Relaxed structures: CdInSbS

In CdInSbS, one Cd atom in 7 was replaced by Cu or Ag. All runs used one cell of 28 atoms, in which the atoms and the lattice relaxed.

CdInSbS (R3m), relaxed in GAM (VASP):
{"group": "R3m", "cell": {"a": 4.562, "c": 21.979}, "sites": [["Cd", "3a", 0, 0, 0.0005], ["In", "3a", 0, 0, 0.4888], ["S", "3a", 0, 0, 0.3722], ["Sb", "3a", 0, 0, 0.8697]]}

CdInSbS (R3m), relaxed in r2SCAN+D3(BJ)-ATM+SOC (our DFT code):
{"group": "R3m", "cell": {"a": 4.415, "c": 21.347}, "sites": [["Cd", "3a", 0, 0, 0.9984], ["In", "3a", 0, 0, 0.5114], ["S", "3a", 0, 0, 0.6297], ["Sb", "3a", 0, 0, 0.1293]]}

Cu substituting for Cd in CdInSbS (R3m), 1 in 7, relaxed in r2SCAN (our DFT code):
{"group": "R3", "cell": {"a": 11.546, "c": 21.471}, "sites": [["Cd", "9b", 0.0538, 0.8083, 0.6643], ["Cd", "9b", 0.1385, 0.4208, 0.9994], ["Cu", "3a", 0, 0, 0.9928], ["In", "3a", 0, 0, 0.5132], ["In", "9b", 0.0448, 0.8173, 0.1783], ["In", "9b", 0.145, 0.4315, 0.5151], ["S", "3a", 0, 0, 0.6304], ["S", "9b", 0.0483, 0.8116, 0.296], ["S", "9b", 0.1562, 0.4455, 0.6317], ["Sb", "3a", 0, 0, 0.1148], ["Sb", "9b", 0.0477, 0.8081, 0.7951], ["Sb", "9b", 0.141, 0.4263, 0.1302]]}

Cu substituting for Cd in CdInSbS (R3m), 1 in 7, relaxed in PBEsol (our DFT code):
{"group": "R3", "cell": {"a": 11.433, "c": 21.335}, "sites": [["Cd", "9b", 0.0513, 0.246, 0.6673], ["Cd", "9b", 0.1417, 0.7207, 0.0027], ["Cu", "3a", 0, 0, 0.0091], ["In", "3a", 0, 0, 0.4865], ["In", "9b", 0.0465, 0.2349, 0.1512], ["In", "9b", 0.1515, 0.7108, 0.4878], ["S", "3a", 0, 0, 0.3689], ["S", "9b", 0.0435, 0.2193, 0.0343], ["S", "9b", 0.1452, 0.7152, 0.3699], ["Sb", "3a", 0, 0, 0.8869], ["Sb", "9b", 0.0487, 0.241, 0.5368], ["Sb", "9b", 0.1409, 0.7141, 0.8722]]}

Cu substituting for Cd in CdInSbS (R3m), 1 in 7, relaxed in GAM (VASP):
{"group": "R3", "cell": {"a": 11.903, "c": 21.981}, "sites": [["Cd", "9b", 0.0531, 0.809, 0.6655], ["Cd", "9b", 0.1393, 0.4228, 0.9996], ["Cu", "3a", 0, 0, 0.9951], ["In", "3a", 0, 0, 0.5128], ["In", "9b", 0.0453, 0.8162, 0.1782], ["In", "9b", 0.1441, 0.4301, 0.5147], ["S", "3a", 0, 0, 0.6285], ["S", "9b", 0.0475, 0.8105, 0.2945], ["S", "9b", 0.1512, 0.4392, 0.6297], ["Sb", "3a", 0, 0, 0.1174], ["Sb", "9b", 0.0478, 0.8088, 0.7964], ["Sb", "9b", 0.1417, 0.4269, 0.1306]]}

Cu substituting for Cd in CdInSbS (R3m), 1 in 7, relaxed in r2SCAN+D3(BJ)-ATM+SOC (our DFT code):
{"group": "R3", "cell": {"a": 11.488, "c": 21.376}, "sites": [["Cd", "9b", 0.051, 0.2459, 0.6673], ["Cd", "9b", 0.1416, 0.7205, 0.0025], ["Cu", "3a", 0, 0, 0.0076], ["In", "3a", 0, 0, 0.4867], ["In", "9b", 0.0467, 0.2351, 0.1515], ["In", "9b", 0.1507, 0.7113, 0.4883], ["S", "3a", 0, 0, 0.3693], ["S", "9b", 0.0438, 0.2207, 0.0348], ["S", "9b", 0.1451, 0.715, 0.3704], ["Sb", "3a", 0, 0, 0.8855], ["Sb", "9b", 0.0482, 0.2405, 0.5365], ["Sb", "9b", 0.1413, 0.7142, 0.8718]]}

Ag substituting for Cd in CdInSbS (R3m), 1 in 7, relaxed in r2SCAN (our DFT code):
{"group": "R3", "cell": {"a": 11.622, "c": 21.591}, "sites": [["Ag", "3a", 0, 0, 0.9945], ["Cd", "9b", 0.051, 0.811, 0.6655], ["Cd", "9b", 0.1397, 0.4271, 0.9984], ["In", "3a", 0, 0, 0.5127], ["In", "9b", 0.0451, 0.8136, 0.1795], ["In", "9b", 0.1416, 0.4267, 0.5136], ["S", "3a", 0, 0, 0.6296], ["S", "9b", 0.0459, 0.808, 0.2966], ["S", "9b", 0.1397, 0.4249, 0.6293], ["Sb", "3a", 0, 0, 0.1224], ["Sb", "9b", 0.0478, 0.8096, 0.796], ["Sb", "9b", 0.1442, 0.427, 0.1287]]}

Ag substituting for Cd in CdInSbS (R3m), 1 in 7, relaxed in PBEsol (our DFT code):
{"group": "R3", "cell": {"a": 11.509, "c": 21.438}, "sites": [["Ag", "3a", 0, 0, 0.9925], ["Cd", "9b", 0.0513, 0.8108, 0.6651], ["Cd", "9b", 0.1394, 0.4266, 0.9983], ["In", "3a", 0, 0, 0.5131], ["In", "9b", 0.0445, 0.8145, 0.1799], ["In", "9b", 0.1416, 0.4268, 0.5139], ["S", "3a", 0, 0, 0.6304], ["S", "9b", 0.0461, 0.8083, 0.2973], ["S", "9b", 0.1421, 0.428, 0.6302], ["Sb", "3a", 0, 0, 0.1201], ["Sb", "9b", 0.0477, 0.8092, 0.7954], ["Sb", "9b", 0.1443, 0.4265, 0.1283]]}

Ag substituting for Cd in CdInSbS (R3m), 1 in 7, relaxed in GAM (VASP):
{"group": "R3", "cell": {"a": 11.97, "c": 22.109}, "sites": [["Ag", "3a", 0, 0, 0.9967], ["Cd", "9b", 0.0516, 0.812, 0.6661], ["Cd", "9b", 0.1392, 0.4274, 0.9989], ["In", "3a", 0, 0, 0.5123], ["In", "9b", 0.0452, 0.8129, 0.1797], ["In", "9b", 0.1412, 0.4259, 0.5133], ["S", "3a", 0, 0, 0.6278], ["S", "9b", 0.0456, 0.8073, 0.2952], ["S", "9b", 0.1364, 0.4208, 0.6273], ["Sb", "3a", 0, 0, 0.1248], ["Sb", "9b", 0.048, 0.8099, 0.797], ["Sb", "9b", 0.1444, 0.4271, 0.1292]]}

Ag substituting for Cd in CdInSbS (R3m), 1 in 7, relaxed in r2SCAN+D3(BJ)-ATM+SOC (our DFT code):
{"group": "R3", "cell": {"a": 11.566, "c": 21.488}, "sites": [["Ag", "3a", 0, 0, 0.0065], ["Cd", "9b", 0.0461, 0.2396, 0.6683], ["Cd", "9b", 0.144, 0.7175, 0.0012], ["In", "3a", 0, 0, 0.4871], ["In", "9b", 0.0483, 0.24, 0.153], ["In", "9b", 0.1472, 0.7116, 0.4871], ["S", "3a", 0, 0, 0.3701], ["S", "9b", 0.0481, 0.2414, 0.0371], ["S", "9b", 0.1415, 0.7126, 0.3699], ["Sb", "3a", 0, 0, 0.8784], ["Sb", "9b", 0.0506, 0.2397, 0.538], ["Sb", "9b", 0.1428, 0.7144, 0.8707]]}
